Relaxed structures from a DFT study of interstitial H in amorphous Ga-Zn oxide (Ga:Zn = 5:1)

They can include metastable forms and reference structures, such as a clean host or a free molecule. Learned potentials proposed many of the starting structures, and made any amorphous part.

A periodic cell (Ga60HO102Zn12, charge +1), relaxed in r2SCAN:
175
Lattice="12.8299 0 0 0 12.8299 0 0 0 12.8299" pbc="T T T"
O 9.504 8.501 0.036
Ga 5.485 3.634 0.109
Ga 1.146 7.582 0.112
O 10.07 4.7 0.208
O 12.174 6.615 0.199
O 0.087 4.012 0.412
Ga 5.509 6.917 0.392
Ga 11.194 8.186 0.534
O 3.054 3.257 0.6
O 3.616 0.665 0.695
O 0.109 11.657 0.655
O 4.78 5.22 0.78
O 11.429 1.494 0.918
Ga 0.278 2.238 0.901
O 4.119 7.954 0.915
Ga 8.53 4.076 1.001
Ga 3.754 11.762 1.017
Ga 7.238 1.271 1.06
Ga 2.949 5.054 1.079
O 5.527 11.164 1.152
Ga 8.845 11.386 1.209
O 8.861 2.255 1.254
Ga 11.657 5.052 1.323
Ga 8.382 8.275 1.446
O 5.915 2.478 1.453
O 2.802 10.262 1.47
Ga 11.559 12.528 1.476
O 6.845 7.211 1.586
Zn 0.845 10.016 1.768
Ga 3.134 1.886 1.878
O 1.51 7.961 1.929
O 7.621 12.613 2.04
O 7.974 9.953 2.146
O 11.26 8.692 2.332
O 1.332 1.857 2.421
O 10.335 11.431 2.378
O 9.116 6.92 2.535
Zn 10.277 2.103 2.619
O 7.928 4.472 2.63
Zn 3.556 8.719 2.596
O 11.131 3.808 2.799
O 2.206 5.175 2.759
Ga 6.545 11.066 2.796
O 12.093 6.117 2.884
Ga 7.377 6.185 3.136
Ga 1.04 6.62 3.091
Zn 6.288 3.44 3.187
O 12.053 0.5 3.253
O 3.903 2.531 3.392
Ga 10.637 7.329 3.454
O 12.809 10.451 3.469
O 4.558 12.447 3.473
Ga 10.955 10.167 3.609
O 5.357 9.822 3.68
O 5.867 5.18 3.847
Zn 2.487 3.756 4.062
Ga 0.79 1.05 4.191
O 9.499 1.121 4.177
O 6.466 1.822 4.237
O 2.766 9.807 4.196
Ga 4.727 1.196 4.39
O 4.185 7.425 4.383
Ga 11.251 4.539 4.484
Ga 4.164 11.024 4.545
O 7.209 11.709 4.519
Ga 7.795 0.631 4.584
O 7.256 7.38 4.593
O 10.077 8.809 4.594
Ga 1.19 10.768 4.737
Ga 10.991 0.232 4.755
O 1.35 7.206 4.776
O 1.902 12.461 4.751
O 10.458 6.169 4.954
Ga 5.738 8.51 4.999
Ga 4.704 5.776 5.063
O 1.49 2.503 5.179
O 10.819 11.315 5.268
O 0.068 4.836 5.388
Ga 2.729 8.375 5.498
Ga 8.542 8.399 5.547
O 3.557 4.443 5.597
O 12.408 0.797 5.787
O 10.43 3.464 5.775
O 7.061 9.4 6.011
O 4.052 1.425 6.121
O 1.268 9.703 6.226
O 4.259 11.46 6.324
Ga 1.103 6.163 6.354
O 4.418 8.855 6.423
Ga 7.205 11.318 6.386
O 7.499 0.428 6.507
Ga 0.6 3.429 6.468
Ga 10.834 6.735 6.641
Zn 2.805 12.772 6.586
Ga 4.198 3.139 6.736
H 11.39 2.749 6.868
O 5.338 6.171 6.86
O 6.102 3.313 6.966
O 2.492 7.234 6.998
O 9.418 7.801 7.098
Ga 10.508 11.187 7.093
Ga 9.535 4.095 7.23
O 12.54 7.233 7.159
O 8.796 10.668 7.192
O 8.227 5.4 7.511
Ga 0.222 8.976 7.507
Ga 7.183 1.878 7.552
O 12.128 2.646 7.572
O 1.407 4.667 7.587
Ga 12.571 0.603 7.677
Ga 6.487 5.01 7.69
Ga 4.64 10.22 7.799
O 1.275 12.321 7.758
Ga 4.145 7.253 7.859
O 10.856 12.79 7.943
O 8.844 2.564 8.028
O 10.714 5.393 7.957
O 11.511 9.902 8.004
O 6.383 10.83 8.091
O 3.757 3.395 8.525
Ga 7.806 9.653 8.471
Ga 9.007 6.756 8.784
O 7.465 7.878 8.991
O 4.556 8.679 8.967
O 1.253 9.197 9.005
Ga 1.69 10.975 9.003
O 3.523 11.261 9.011
Zn 9.77 1.179 9.074
O 6.308 1.601 9.211
Ga 2.412 4.793 9.175
O 3.536 6.237 9.327
Zn 12.035 6.177 9.303
O 0.025 1.193 9.509
O 6.258 4.581 9.498
Ga 5.194 3.059 9.642
O 10.624 7.517 9.582
Ga 10.678 9.321 9.622
O 8.979 9.993 9.844
Zn 12.068 2.826 9.86
Zn 2.255 7.669 9.968
O 0.961 6.14 10.053
O 8.74 12.738 10.066
Zn 5.906 8.14 10.249
O 8.9 5.456 10.328
O 3.005 0.885 10.512
Ga 7.082 0.532 10.561
O 11.876 4.564 10.613
Ga 3.993 12.137 10.584
O 1.911 3.738 10.67
O 0.988 11.541 10.658
Ga 1.165 0.535 10.755
O 10.193 2.502 10.751
O 11.149 10.559 10.929
O 5.798 12.114 10.941
Ga 7.18 5.314 10.952
Ga 10.13 4.355 11.203
Ga 9.378 11.331 11.171
O 4.706 2.942 11.398
O 6.156 6.688 11.508
Ga 0.72 4.932 11.602
Ga 2.869 2.433 11.71
O 2.236 8.489 11.697
O 5.433 9.252 11.775
Ga 12.689 10.74 11.91
O 3.526 11.146 12.037
O 7.563 1.315 12.101
O 1.161 1.616 12.222
Ga 6.194 10.817 12.281
Zn 9.725 1.416 12.361
O 7.995 10.93 12.373
O 7.23 4.232 12.454
Ga 3.648 9.309 12.506
O 1.959 5.908 12.647
O 12.739 9.109 12.78
O 10.051 12.316 12.774

A periodic cell (Ga60HO102Zn12, charge +1), relaxed in HSE06:
175
Lattice="12.8299 0 0 0 12.8299 0 0 0 12.8299" pbc="T T T"
O 9.51 8.486 0.049
Ga 5.485 3.632 0.109
Ga 1.145 7.577 0.118
O 10.067 4.702 0.213
O 12.175 6.619 0.204
O 0.076 4.007 0.409
Ga 5.511 6.906 0.397
Ga 11.2 8.186 0.54
O 3.048 3.245 0.596
O 0.091 11.657 0.648
O 3.609 0.649 0.709
O 4.766 5.215 0.767
O 11.427 1.486 0.921
Ga 0.271 2.233 0.892
O 4.142 7.968 0.909
Ga 8.527 4.077 1.001
Ga 3.756 11.749 1.011
Ga 7.243 1.277 1.065
Ga 2.94 5.038 1.074
O 5.527 11.161 1.152
Ga 8.841 11.387 1.206
O 8.861 2.261 1.257
Ga 11.658 5.052 1.324
Ga 8.382 8.274 1.45
O 5.929 2.489 1.453
O 2.796 10.261 1.463
Ga 11.553 12.526 1.479
O 6.854 7.199 1.581
Zn 0.841 10.021 1.759
Ga 3.111 1.873 1.873
O 1.518 7.947 1.929
O 7.616 12.609 2.025
O 7.969 9.955 2.137
O 11.263 8.692 2.334
O 1.316 1.841 2.408
O 10.333 11.426 2.374
Zn 10.278 2.111 2.626
O 7.936 4.483 2.627
O 9.111 6.935 2.55
Zn 3.544 8.721 2.583
O 11.127 3.819 2.807
O 2.201 5.164 2.751
Ga 6.549 11.068 2.797
O 12.095 6.123 2.876
Ga 7.379 6.19 3.139
Ga 1.043 6.609 3.089
Zn 6.312 3.443 3.193
O 12.042 0.504 3.256
O 3.889 2.511 3.38
Ga 10.64 7.333 3.452
O 12.811 10.453 3.465
O 4.557 12.443 3.494
Ga 10.959 10.168 3.605
O 5.37 9.829 3.689
O 5.88 5.181 3.854
Zn 2.504 3.751 4.066
Ga 0.778 1.05 4.191
O 9.494 1.118 4.189
O 6.462 1.824 4.246
O 2.776 9.808 4.197
Ga 4.723 1.199 4.387
O 4.199 7.422 4.39
Ga 11.244 4.546 4.49
O 7.207 11.724 4.521
Ga 7.792 0.643 4.605
O 7.253 7.38 4.598
O 10.077 8.813 4.586
Ga 4.176 11.017 4.555
Ga 1.198 10.762 4.726
Ga 10.987 0.23 4.757
O 1.373 7.19 4.769
O 1.882 12.461 4.752
O 10.471 6.181 4.954
Ga 5.745 8.515 5
Ga 4.72 5.777 5.068
O 1.463 2.513 5.164
O 10.82 11.316 5.266
O 0.056 4.848 5.396
Ga 2.741 8.37 5.489
Ga 8.546 8.393 5.537
O 3.584 4.433 5.59
O 12.399 0.795 5.79
O 10.424 3.48 5.781
O 7.079 9.406 5.997
O 4.043 1.435 6.114
O 1.259 9.692 6.206
O 4.243 11.452 6.331
Ga 1.103 6.172 6.353
O 4.426 8.858 6.414
Ga 7.217 11.316 6.379
O 7.491 0.433 6.516
Ga 0.594 3.441 6.461
Ga 10.837 6.736 6.643
Zn 2.8 12.771 6.575
Ga 4.204 3.138 6.742
H 11.399 2.745 6.875
O 5.338 6.164 6.869
O 6.104 3.312 6.984
O 2.497 7.239 6.989
O 12.541 7.241 7.149
O 9.415 7.793 7.087
Ga 10.516 11.182 7.087
Ga 9.534 4.096 7.236
O 8.802 10.677 7.192
O 8.225 5.394 7.529
Ga 0.226 8.98 7.498
Ga 7.182 1.879 7.564
O 12.136 2.646 7.564
O 1.421 4.67 7.571
Ga 12.574 0.601 7.676
Ga 6.487 5.009 7.7
Ga 4.645 10.216 7.797
O 1.276 12.321 7.765
Ga 4.142 7.252 7.855
O 10.866 12.779 7.944
O 8.846 2.559 8.024
O 10.708 5.398 7.955
O 11.512 9.897 8
O 6.388 10.823 8.074
O 3.765 3.399 8.528
Ga 7.814 9.659 8.462
Ga 9.008 6.761 8.781
O 4.574 8.672 8.95
O 7.481 7.892 8.995
O 1.255 9.206 8.991
Ga 1.695 10.979 9.009
O 3.526 11.251 9.022
Zn 9.761 1.16 9.059
O 6.315 1.613 9.225
Ga 2.407 4.795 9.169
O 3.52 6.242 9.316
Zn 12.018 6.173 9.317
O 0.033 1.197 9.503
O 6.258 4.587 9.508
Ga 5.197 3.067 9.649
O 10.618 7.526 9.572
Ga 10.675 9.327 9.615
O 8.985 10.009 9.831
Zn 12.055 2.814 9.886
Zn 2.234 7.663 9.968
O 0.952 6.13 10.05
O 8.736 12.746 10.084
Zn 5.915 8.142 10.249
O 8.902 5.459 10.337
O 3.005 0.877 10.523
Ga 7.079 0.538 10.573
O 11.873 4.564 10.623
Ga 3.995 12.132 10.588
Ga 1.166 0.535 10.749
O 1.914 3.743 10.667
O 0.98 11.544 10.658
O 10.194 2.51 10.759
O 11.144 10.55 10.932
Ga 7.184 5.319 10.958
O 5.796 12.123 10.952
Ga 10.129 4.36 11.212
Ga 9.375 11.329 11.173
O 4.702 2.947 11.399
O 6.162 6.691 11.515
Ga 0.719 4.929 11.6
Ga 2.864 2.437 11.703
O 2.241 8.47 11.704
O 5.43 9.268 11.758
Ga 12.681 10.74 11.909
O 3.528 11.138 12.036
O 7.56 1.319 12.109
O 1.154 1.62 12.21
Ga 6.195 10.819 12.284
Zn 9.72 1.414 12.365
O 7.995 10.924 12.37
O 7.226 4.238 12.458
Ga 3.654 9.302 12.494
O 1.945 5.898 12.654
O 12.742 9.111 12.782
O 10.043 12.311 12.773

A periodic cell (Ga60HO102Zn12, charge +1), relaxed in r2SCAN:
175
Lattice="12.8299 0 0 0 12.8299 0 0 0 12.8299" pbc="T T T"
O 9.512 8.474 0.038
Ga 5.453 3.645 0.104
O 10.057 4.661 0.152
O 12.117 6.567 0.339
O 0.078 4.007 0.431
Ga 5.536 6.936 0.406
O 3.131 3.303 0.569
Ga 11.193 8.161 0.574
O 3.793 0.699 0.678
O 0.075 11.616 0.655
Ga 0.253 2.219 0.841
O 11.411 1.489 0.93
Ga 8.515 4.051 0.948
O 4.842 5.24 0.854
O 4.168 7.98 0.964
Ga 7.193 1.254 1.097
Ga 3.811 11.807 1.097
Ga 3.019 5.081 1.177
O 5.567 11.139 1.186
Ga 8.838 11.385 1.218
O 8.826 2.238 1.281
Ga 11.598 5.029 1.316
O 5.892 2.498 1.46
Ga 8.402 8.253 1.452
O 2.821 10.312 1.499
Ga 11.522 12.51 1.453
O 6.869 7.205 1.61
Ga 3.196 1.914 1.817
Zn 0.85 9.976 1.751
O 1.494 7.974 1.868
O 7.622 12.608 2.088
O 1.386 1.65 2.214
O 8.012 9.927 2.166
O 11.244 8.709 2.362
O 10.316 11.435 2.404
Zn 10.25 2.135 2.635
O 7.905 4.476 2.577
O 9.137 6.91 2.565
Zn 3.504 8.719 2.598
O 11.13 3.834 2.756
O 2.233 5.21 2.828
Ga 6.577 10.99 2.806
O 12.112 6.107 3.004
Ga 1.072 6.681 3.095
Zn 6.289 3.44 3.182
Ga 7.388 6.171 3.153
O 12.02 0.474 3.263
O 3.823 2.558 3.4
Ga 10.63 7.372 3.494
O 12.815 10.435 3.465
O 4.427 12.443 3.467
Ga 10.962 10.205 3.644
O 5.362 9.813 3.718
Ga 0.856 0.968 3.912
O 5.925 5.14 3.965
O 9.464 1.145 4.187
O 6.411 1.785 4.201
Zn 2.398 3.786 4.151
O 2.77 9.768 4.206
Ga 11.454 4.741 4.344
Ga 4.656 1.201 4.361
O 4.207 7.391 4.411
Ga 7.757 0.598 4.521
O 7.186 11.671 4.518
O 7.27 7.386 4.598
Ga 4.157 11.005 4.564
O 10.098 8.837 4.656
Ga 1.191 10.72 4.74
Ga 10.976 0.294 4.796
O 1.164 2.517 4.823
O 1.322 7.199 4.817
O 1.801 12.449 4.787
O 10.436 6.178 4.989
Ga 5.738 8.491 5.026
Ga 4.696 5.75 5.114
O 10.863 11.369 5.312
O 0.13 4.78 5.527
Ga 2.733 8.317 5.508
O 10.74 3.434 5.614
Ga 8.542 8.399 5.56
O 3.512 4.441 5.673
O 12.24 0.982 5.921
Ga 12.618 2.899 6.017
O 3.957 1.442 6.087
O 7.067 9.38 6.053
O 1.313 9.712 6.257
O 4.189 11.462 6.339
O 4.422 8.847 6.443
Ga 7.217 11.313 6.389
O 7.468 0.408 6.463
Ga 1.088 6.094 6.472
Ga 10.85 6.793 6.643
Zn 2.726 12.774 6.599
Ga 4.24 3.118 6.728
O 5.403 6.132 6.905
O 6.148 3.278 6.979
O 2.585 7.111 6.954
Ga 9.692 3.907 7.064
O 12.521 7.313 7.129
O 9.381 7.74 7.123
Ga 10.513 11.267 7.144
O 8.811 10.672 7.198
O 8.438 5.276 7.491
Ga 0.205 9.035 7.504
Ga 7.266 1.836 7.554
Ga 6.646 4.984 7.631
H 11.905 4.799 7.674
O 12.78 2.604 7.804
O 10.995 5.16 7.773
Ga 4.621 10.223 7.809
Ga 12.582 0.705 7.885
O 8.973 2.463 7.913
Ga 4.183 7.227 7.894
O 1.251 12.371 7.851
O 11.487 9.918 8.008
O 6.371 10.835 8.083
O 10.881 12.802 8.065
O 0.969 5.191 8.185
O 3.778 3.433 8.513
Ga 7.789 9.658 8.463
Ga 8.96 6.786 8.841
O 7.427 7.865 8.978
O 4.559 8.669 8.985
O 1.258 9.204 8.995
Ga 1.697 10.983 9.039
O 3.529 11.255 9.043
Ga 2.496 4.764 9.117
O 6.376 1.635 9.214
Zn 9.956 1.251 9.277
O 6.331 4.619 9.449
O 3.479 6.272 9.4
Zn 12.283 6.312 9.423
O 10.662 7.463 9.452
Ga 5.271 3.103 9.612
Ga 10.669 9.288 9.604
Zn 12.804 3.067 9.667
O 12.617 1.133 9.828
O 8.961 9.934 9.853
Zn 2.281 7.742 10.024
O 8.773 12.726 10.076
O 8.943 5.482 10.311
Zn 5.894 8.143 10.287
O 2.973 0.899 10.498
Ga 7.121 0.525 10.56
O 1.815 3.808 10.626
O 11.956 4.584 10.555
Ga 4.001 12.17 10.601
O 1.041 11.49 10.726
Ga 1.129 0.49 10.836
O 9.995 2.508 10.819
O 0.725 6.701 10.785
O 11.134 10.52 10.921
O 5.824 12.102 10.881
Ga 7.224 5.311 10.952
Ga 10.213 4.3 11.133
Ga 9.375 11.311 11.17
O 4.681 3.031 11.337
O 6.175 6.671 11.518
Ga 2.871 2.478 11.669
Ga 0.686 5.03 11.734
O 2.322 8.614 11.729
O 5.484 9.242 11.822
Ga 12.673 10.694 11.908
O 7.501 1.258 12.146
O 3.648 11.198 12.094
O 1.243 1.642 12.239
Ga 6.186 10.853 12.274
Zn 9.684 1.416 12.392
O 7.207 4.195 12.417
O 7.996 10.923 12.384
Ga 3.709 9.365 12.584
O 2.024 5.895 12.762
Ga 1.148 7.569 12.766
O 12.716 9.055 12.751
O 10.049 12.304 12.794

A periodic cell (Ga60HO102Zn12, charge +1), relaxed in HSE06:
175
Lattice="12.8299 0 0 0 12.8299 0 0 0 12.8299" pbc="T T T"
Ga 5.454 3.643 0.106
O 9.517 8.456 0.055
O 10.053 4.658 0.152
O 0.066 3.998 0.425
O 12.117 6.564 0.351
Ga 5.538 6.923 0.412
O 3.127 3.289 0.568
Ga 11.197 8.156 0.583
O 0.056 11.611 0.647
O 3.793 0.684 0.696
Ga 0.247 2.212 0.83
O 4.825 5.235 0.84
O 11.411 1.48 0.931
Ga 8.512 4.052 0.947
O 4.193 7.997 0.956
Ga 7.199 1.259 1.097
Ga 3.811 11.792 1.086
Ga 3.007 5.062 1.174
O 5.564 11.134 1.184
Ga 8.834 11.383 1.216
O 8.825 2.244 1.282
Ga 11.597 5.023 1.317
Ga 11.512 12.504 1.448
O 5.905 2.506 1.46
Ga 8.4 8.252 1.459
O 2.812 10.312 1.491
O 6.876 7.191 1.606
Zn 0.843 9.977 1.746
Ga 3.176 1.899 1.814
O 1.501 7.96 1.872
O 7.615 12.601 2.068
O 1.371 1.635 2.202
O 8.003 9.929 2.157
O 11.251 8.706 2.366
O 10.314 11.424 2.397
Zn 10.249 2.14 2.639
O 7.913 4.486 2.574
O 9.131 6.925 2.582
Zn 3.484 8.722 2.581
O 11.125 3.845 2.761
O 2.228 5.198 2.821
Ga 6.579 10.998 2.807
O 12.113 6.108 3.007
Ga 1.074 6.667 3.096
Zn 6.313 3.442 3.188
Ga 7.389 6.175 3.157
O 12.006 0.473 3.262
O 3.806 2.534 3.393
Ga 10.633 7.375 3.495
O 12.816 10.434 3.466
O 4.432 12.44 3.492
Ga 10.966 10.205 3.642
O 5.377 9.823 3.729
Ga 0.841 0.969 3.904
O 5.937 5.141 3.971
O 9.459 1.143 4.195
O 6.407 1.79 4.213
Zn 2.409 3.776 4.156
O 2.78 9.769 4.207
Ga 11.455 4.749 4.347
Ga 4.654 1.202 4.362
O 4.221 7.387 4.42
Ga 7.754 0.613 4.55
O 7.188 11.69 4.52
O 7.267 7.386 4.604
O 10.096 8.84 4.649
Ga 4.169 10.998 4.574
Ga 1.2 10.718 4.73
Ga 10.972 0.293 4.795
O 1.126 2.53 4.793
O 1.339 7.186 4.813
O 1.779 12.453 4.784
O 10.447 6.187 4.989
Ga 5.744 8.497 5.026
Ga 4.711 5.751 5.12
O 10.859 11.373 5.312
O 0.121 4.786 5.54
Ga 2.743 8.31 5.499
O 10.735 3.448 5.619
Ga 8.545 8.393 5.552
O 3.538 4.431 5.666
O 12.226 0.987 5.921
Ga 12.607 2.9 6.014
O 7.083 9.387 6.042
O 3.953 1.452 6.086
O 1.305 9.702 6.238
O 4.175 11.454 6.346
O 4.427 8.85 6.435
Ga 7.229 11.312 6.384
O 7.461 0.414 6.476
Ga 1.084 6.102 6.473
Ga 10.852 6.799 6.643
Zn 2.722 12.775 6.588
Ga 4.246 3.118 6.736
O 5.404 6.126 6.915
O 2.592 7.108 6.944
O 6.149 3.278 6.999
Ga 9.688 3.914 7.066
O 12.521 7.324 7.118
O 9.379 7.733 7.114
Ga 10.52 11.269 7.143
O 8.816 10.684 7.2
O 8.435 5.275 7.504
Ga 0.209 9.042 7.495
Ga 7.266 1.839 7.568
Ga 6.645 4.984 7.644
H 11.9 4.811 7.652
O 12.791 2.6 7.793
O 10.996 5.167 7.766
Ga 4.626 10.221 7.806
Ga 12.588 0.707 7.883
O 8.971 2.468 7.908
Ga 4.181 7.229 7.888
O 1.253 12.371 7.854
O 11.49 9.918 8.005
O 6.376 10.828 8.068
O 10.893 12.8 8.066
O 0.975 5.197 8.184
O 3.785 3.443 8.518
Ga 7.797 9.665 8.455
Ga 8.961 6.79 8.842
O 7.444 7.879 8.982
O 4.578 8.665 8.967
O 1.263 9.214 8.981
Ga 1.702 10.99 9.043
Ga 2.497 4.772 9.117
O 3.533 11.248 9.052
O 6.381 1.644 9.228
Zn 9.949 1.248 9.274
O 3.469 6.283 9.392
Zn 12.27 6.302 9.434
O 10.658 7.47 9.441
O 6.333 4.622 9.46
Ga 5.273 3.11 9.62
Ga 10.668 9.293 9.596
Zn 12.82 3.074 9.653
O 12.637 1.141 9.819
O 8.968 9.948 9.841
Zn 2.26 7.74 10.027
O 8.77 12.731 10.091
O 8.943 5.484 10.317
Zn 5.902 8.145 10.285
O 2.976 0.893 10.509
Ga 7.12 0.529 10.571
O 1.817 3.814 10.623
O 11.951 4.577 10.557
Ga 4.004 12.165 10.604
O 1.029 11.492 10.724
Ga 1.134 0.489 10.833
O 9.996 2.51 10.82
O 0.714 6.695 10.793
O 11.131 10.507 10.925
O 5.823 12.113 10.897
Ga 7.228 5.318 10.96
Ga 10.211 4.297 11.137
Ga 9.375 11.309 11.171
O 4.678 3.034 11.34
O 6.182 6.676 11.526
Ga 2.868 2.48 11.665
Ga 0.678 5.027 11.736
O 2.327 8.594 11.739
O 5.479 9.262 11.799
Ga 12.668 10.687 11.907
O 3.639 11.192 12.09
O 7.5 1.264 12.15
O 1.243 1.641 12.233
Ga 6.192 10.853 12.278
Zn 9.681 1.415 12.393
O 7.202 4.204 12.422
O 7.999 10.916 12.381
Ga 3.717 9.359 12.569
O 2.009 5.884 12.77
Ga 1.149 7.562 12.776
O 12.719 9.051 12.756
O 10.042 12.3 12.795

A periodic cell (Ga60HO102Zn12, charge -1), relaxed in r2SCAN:
175
Lattice="12.8299 0 0 0 12.8299 0 0 0 12.8299" pbc="T T T"
Ga 5.463 3.619 0.104
O 10.041 4.716 0.109
O 12.144 6.625 0.146
Ga 1.145 7.578 0.062
O 9.508 8.554 0.072
O 0.105 4.004 0.334
Ga 5.537 6.925 0.386
Ga 11.198 8.203 0.532
O 3.068 3.274 0.595
O 0.109 11.598 0.696
O 3.629 0.678 0.771
O 4.788 5.234 0.751
O 11.445 1.464 0.944
Ga 0.27 2.255 0.913
O 4.154 7.97 0.932
Ga 8.55 4.069 0.959
Ga 3.771 11.773 1.043
Ga 7.251 1.288 1.07
Ga 2.957 5.074 1.057
Ga 11.641 5.068 1.157
O 5.541 11.167 1.171
Ga 8.85 11.389 1.215
O 8.882 2.255 1.267
O 5.918 2.487 1.464
Ga 8.39 8.306 1.481
O 2.828 10.271 1.5
Ga 11.593 12.515 1.525
O 6.864 7.226 1.595
Zn 0.87 9.982 1.818
Ga 3.104 1.931 1.908
O 1.502 7.99 1.86
O 7.639 12.628 2.043
O 7.971 9.976 2.182
O 11.316 8.686 2.337
O 1.309 1.92 2.448
O 10.346 11.414 2.378
O 9.15 6.937 2.542
Zn 10.315 2.138 2.648
O 11.143 3.868 2.562
O 7.942 4.489 2.583
Zn 3.711 8.806 2.618
O 2.274 5.219 2.75
O 12.194 6.111 2.812
Ga 6.546 11.134 2.832
Ga 7.41 6.189 3.135
Ga 1.139 6.676 3.078
Zn 6.321 3.458 3.18
O 12.082 0.485 3.285
O 3.881 2.563 3.422
Ga 10.685 7.322 3.453
O 12.816 10.458 3.516
O 4.668 12.455 3.496
Ga 10.958 10.176 3.635
O 5.358 9.856 3.696
O 5.904 5.193 3.848
Zn 2.384 3.793 4.139
Ga 11.705 4.667 4.135
O 9.541 1.188 4.244
O 6.496 1.847 4.233
O 2.785 9.846 4.204
Ga 0.813 1.033 4.26
Ga 4.748 1.236 4.385
O 4.231 7.445 4.373
O 7.268 11.742 4.537
Ga 7.83 0.678 4.644
O 7.283 7.396 4.582
O 10.106 8.777 4.586
Ga 4.152 11.081 4.583
O 1.373 7.354 4.736
O 2.013 12.453 4.718
Ga 11.032 0.253 4.809
Ga 1.204 10.802 4.774
O 10.662 6.056 4.881
Ga 5.766 8.529 5
O 0.504 4.877 5.094
Ga 4.73 5.785 5.058
O 11.563 3.082 5.185
O 10.698 11.322 5.24
O 1.522 2.431 5.257
Ga 2.768 8.424 5.493
O 3.575 4.469 5.594
Ga 8.566 8.405 5.554
H 10.694 3.109 5.679
O 12.521 0.516 5.841
O 7.092 9.426 5.982
O 4.089 1.417 6.123
Ga 1.17 6.174 6.293
O 1.3 9.772 6.281
Ga 0.353 3.371 6.364
O 4.452 8.882 6.415
Ga 7.239 11.33 6.399
O 4.243 11.479 6.368
O 7.485 0.44 6.538
Ga 10.836 6.611 6.609
Zn 2.792 12.817 6.625
Ga 4.16 3.139 6.724
O 5.35 6.178 6.856
O 6.058 3.306 7.014
O 2.527 7.258 6.962
O 9.45 7.734 7.04
Ga 9.398 3.982 7.099
O 12.55 7.224 7.055
Ga 10.519 11.21 7.091
O 8.811 10.656 7.221
O 1.285 4.702 7.516
Ga 0.209 8.951 7.48
Ga 7.155 1.872 7.624
O 8.189 5.421 7.634
Ga 6.469 4.999 7.725
Ga 12.586 0.625 7.777
O 12.517 2.499 7.821
Ga 4.651 10.215 7.812
O 10.721 5.338 7.944
Ga 4.151 7.226 7.864
O 1.334 12.382 7.886
O 10.826 12.817 7.907
O 11.519 9.908 7.993
O 6.392 10.833 8.095
O 8.721 2.557 8.267
O 3.687 3.379 8.505
Ga 7.821 9.682 8.512
Ga 9.018 6.736 8.776
O 7.49 7.914 8.992
O 4.575 8.647 8.963
O 1.235 9.169 8.994
Ga 1.7 10.947 9.028
Zn 9.813 1.192 9.134
Ga 2.321 4.763 9.075
O 3.542 11.2 9.057
O 6.183 1.547 9.23
Zn 12.018 6.108 9.242
O 3.478 6.195 9.283
O 6.178 4.574 9.533
Ga 5.123 3.046 9.632
O 10.636 7.518 9.561
Ga 10.697 9.32 9.62
Zn 12.199 2.811 9.721
O 12.558 0.935 9.801
Zn 2.238 7.646 9.944
O 8.998 9.989 9.879
O 0.93 6.143 10.04
O 8.716 12.718 10.073
Zn 5.944 8.147 10.248
O 8.895 5.465 10.344
O 2.959 0.86 10.524
Ga 7.074 0.547 10.562
O 1.87 3.696 10.616
O 11.884 4.513 10.572
Ga 3.985 12.139 10.596
O 1.084 11.458 10.736
Ga 1.116 0.477 10.83
O 10.175 2.461 10.789
Ga 7.178 5.286 10.942
O 11.163 10.575 10.921
O 5.793 12.117 10.956
Ga 10.123 4.291 11.112
Ga 9.382 11.343 11.182
O 4.667 2.923 11.4
Ga 0.717 4.91 11.544
O 6.189 6.695 11.508
Ga 2.837 2.427 11.704
O 2.277 8.474 11.677
O 5.449 9.253 11.776
Ga 12.691 10.726 11.919
O 7.544 1.314 12.113
O 3.566 11.152 12.072
O 1.21 1.569 12.3
Ga 6.193 10.829 12.292
Zn 9.764 1.407 12.377
O 7.206 4.212 12.449
O 7.994 10.922 12.388
Ga 3.664 9.309 12.51
O 1.948 5.899 12.615
O 12.734 9.073 12.716
O 10.053 12.306 12.784
